Relaxed structures: Pnnm InS(010) on Cmcm BaCu4S3(011)

4 cells of InS(010) on 1 of BaCu4S3(011), with [001] along [100]; the film is strained by −0.7% and −2.7% in the plane and +1.5% along its normal. The learned potential PET-MAD placed the film on the substrate, for up to three pairs of terminations. DFT then relaxed up to 6 Å on each side of the interface, with the rest of the substrate held and the rest of the film rigid, and the same atoms of each slab alone.

The interface (12 Ba, 48 Cu, 40 In and 76 S atoms), relaxed in r2SCAN+rVV10:
176
Lattice="3.9271 0 0 0 17.4727 0 0 0 64" pbc="T T F"
S 3.926 16.684 6.526
S 1.961 13.079 6.582
Cu 1.958 15.527 6.606
Cu 3.924 14.066 6.702
S 0.043 3.868 6.993
Cu 0.033 6.077 7.182
Cu 2.007 4.534 7.724
Ba 1.966 1.136 8.047
S 0.027 7.955 8.246
Ba 1.986 10.475 8.364
Cu 1.956 13.907 8.711
Cu 0.002 15.836 8.665
Cu 1.991 6.909 8.853
Cu 0.062 4.926 9.309
S 0.017 12.422 9.771
S 1.965 15.871 9.813
S 0.005 1.511 10.476
S 2.015 5.187 10.556
Cu 1.98 12.669 11.025
Cu 3.885 3.587 11.275
Cu 0.01 10.682 11.262
S 1.973 9.51 11.399
Cu 1.964 1.686 11.604
Ba 0 7.228 12.161
Ba 0 16.042 12.216
Cu 1.964 4.112 12.773
S 1.964 13.684 13.009
Cu 0 12.591 13.136
Cu 0 2.18 13.246
Cu 1.964 10.878 13.219
S 1.964 0.769 13.77
S 0 4.357 13.846
S 1.964 7.269 14.648
S 0 10.856 14.724
Cu 1.964 9.445 15.248
Cu 0 0.747 15.275
Cu 1.964 16.507 15.358
S 0 15.414 15.485
Cu 0 7.514 15.721
Ba 1.964 4.397 16.333
Ba 1.964 13.056 16.278
Cu 0 9.939 16.89
S 0 2.039 17.126
Cu 1.964 0.946 17.253
Cu 0 16.706 17.337
Cu 1.964 8.008 17.364
S 0 6.597 17.887
S 1.964 10.184 17.963
S 0 13.096 18.765
S 1.964 16.683 18.841
Cu 1.964 6.575 19.392
Cu 0 15.273 19.365
Cu 0 4.862 19.475
S 1.964 3.768 19.602
Cu 1.964 13.341 19.838
Ba 0 1.411 20.395
Ba 0 10.225 20.45
Cu 1.964 15.767 21.007
S 1.964 7.867 21.243
Cu 0 6.774 21.371
Cu 1.964 5.06 21.454
Cu 0 13.835 21.481
S 1.964 12.425 22.005
S 0 16.012 22.08
S 1.964 1.451 22.883
S 0 5.038 22.958
Cu 1.964 3.627 23.482
Cu 0 12.402 23.509
Cu 1.964 10.689 23.592
S 0 9.596 23.72
Cu 0 1.696 23.956
Ba 1.964 7.238 24.512
Ba 1.964 16.052 24.567
Cu 0.026 4.108 25.095
Cu 1.988 12.681 25.335
S 0.01 13.828 25.271
Cu 1.972 2.106 25.696
Cu 3.72 10.605 25.694
S 0.006 0.767 26.186
S 1.993 4.327 26.153
S 1.79 10.958 26.8
S 3.743 7.516 27.115
Cu 1.905 0.525 27.732
Cu 3.87 16.403 27.701
Cu 2.984 9.406 28.082
S 1.912 15.421 28.071
Cu 1.727 7.246 28.169
Ba 3.878 12.848 28.302
Ba 0.084 3.977 28.593
Cu 0.098 0.608 29.649
S 2.064 1.759 29.626
S 2.096 5.92 30.007
Cu 0.595 9.541 30.011
S 2.523 10.654 30.009
Cu 0.086 7.084 30.064
Cu 0.935 15.72 30.069
S 0.839 13.64 31.236
S 0.067 17.001 31.756
S 0.127 3.576 31.912
S 0.384 8.186 32.019
In 2.073 1.353 32.24
In 2.379 9.74 32.422
In 2.825 14.651 32.44
In 2.08 5.146 32.452
In 2.243 6.445 34.941
In 2.207 2.052 34.97
In 2.282 10.882 34.966
In 2.24 15.271 35.03
S 0.251 3.685 35.347
S 0.279 8.076 35.334
S 0.326 12.504 35.296
S 0.3 16.9 35.331
S 2.254 1.541 37.431
S 2.254 5.909 37.431
S 2.254 10.277 37.431
S 2.254 14.645 37.431
In 0.292 4.305 37.803
In 0.292 8.673 37.803
In 0.292 13.041 37.803
In 0.292 17.409 37.803
In 0.287 3.356 40.409
In 0.287 7.724 40.409
In 0.287 12.093 40.409
In 0.287 16.461 40.409
S 2.253 1.753 40.775
S 2.253 6.121 40.775
S 2.253 10.489 40.775
S 2.253 14.857 40.775
S 0.289 3.932 42.87
S 0.289 8.3 42.87
S 0.289 12.668 42.87
S 0.289 17.036 42.87
In 2.251 1.17 43.233
In 2.251 5.538 43.233
In 2.251 9.906 43.233
In 2.251 14.275 43.233
In 2.256 2.123 45.837
In 2.256 6.491 45.837
In 2.256 10.859 45.837
In 2.256 15.227 45.837
S 0.291 3.727 46.205
S 0.291 8.095 46.205
S 0.291 12.463 46.205
S 0.291 16.831 46.205
S 2.254 1.541 48.294
S 2.254 5.909 48.294
S 2.254 10.277 48.294
S 2.254 14.645 48.294
In 0.292 4.305 48.667
In 0.292 8.673 48.667
In 0.292 13.041 48.667
In 0.292 17.409 48.667
In 0.287 3.356 51.272
In 0.287 7.724 51.272
In 0.287 12.093 51.272
In 0.287 16.461 51.272
S 2.253 1.753 51.638
S 2.253 6.121 51.638
S 2.253 10.489 51.638
S 2.253 14.857 51.638
S 0.289 3.932 53.749
S 0.289 8.3 53.749
S 0.289 12.669 53.749
S 0.289 17.037 53.749
In 2.252 1.169 54.091
In 2.252 5.537 54.091
In 2.252 9.905 54.091
In 2.252 14.273 54.091
In 2.242 2.445 56.552
In 2.242 6.813 56.552
In 2.242 11.181 56.552
In 2.242 15.549 56.552
S 0.28 3.551 57.512
S 0.28 7.919 57.512
S 0.28 12.288 57.512
S 0.28 16.656 57.512

The strained slab of Pnnm InS(010) alone (40 In and 40 S atoms), relaxed in r2SCAN+rVV10:
80
Lattice="3.9271 0 0 0 17.4727 0 0 0 40.32" pbc="T T F"
S 3.619 9.746 6.937
S 1.146 13.372 7.197
S 3.534 17.128 7.236
S 1.113 3.53 7.632
In 1.645 10.727 7.952
In 1.554 0.906 8.231
In 3.105 14.583 8.161
In 3.074 4.523 8.929
In 2.179 10.883 10.734
In 2.238 1.617 10.813
In 2.333 6.526 10.784
In 2.335 15.034 10.81
S 0.361 8.09 11.107
S 0.268 3.416 11.158
S 0.232 12.543 11.203
S 0.327 16.775 11.212
S 2.246 1.509 13.272
S 2.246 5.877 13.272
S 2.246 10.245 13.272
S 2.246 14.614 13.272
In 0.284 4.273 13.644
In 0.284 8.641 13.644
In 0.284 13.009 13.644
In 0.284 17.378 13.644
In 0.279 3.325 16.25
In 0.279 7.693 16.25
In 0.279 12.061 16.25
In 0.279 16.429 16.25
S 2.245 1.721 16.616
S 2.245 6.089 16.616
S 2.245 10.457 16.616
S 2.245 14.825 16.616
S 0.281 3.9 18.711
S 0.281 8.268 18.711
S 0.281 12.636 18.711
S 0.281 17.004 18.711
In 2.243 1.138 19.073
In 2.243 5.507 19.073
In 2.243 9.875 19.073
In 2.243 14.243 19.073
In 2.248 2.091 21.678
In 2.248 6.459 21.678
In 2.248 10.827 21.678
In 2.248 15.196 21.678
S 0.283 3.695 22.046
S 0.283 8.063 22.046
S 0.283 12.431 22.046
S 0.283 16.799 22.046
S 2.246 1.509 24.135
S 2.246 5.877 24.135
S 2.246 10.245 24.135
S 2.246 14.614 24.135
In 0.284 4.273 24.507
In 0.284 8.641 24.507
In 0.284 13.009 24.507
In 0.284 17.378 24.507
In 0.279 3.325 27.113
In 0.279 7.693 27.113
In 0.279 12.061 27.113
In 0.279 16.429 27.113
S 2.245 1.721 27.479
S 2.245 6.089 27.479
S 2.245 10.457 27.479
S 2.245 14.825 27.479
S 0.281 3.901 29.589
S 0.281 8.269 29.589
S 0.281 12.637 29.589
S 0.281 17.005 29.589
In 2.244 1.137 29.932
In 2.244 5.505 29.932
In 2.244 9.873 29.932
In 2.244 14.241 29.932
In 2.234 2.413 32.393
In 2.234 6.781 32.393
In 2.234 11.149 32.393
In 2.234 15.518 32.393
S 0.272 3.52 33.353
S 0.272 7.888 33.353
S 0.272 12.256 33.353
S 0.272 16.624 33.353
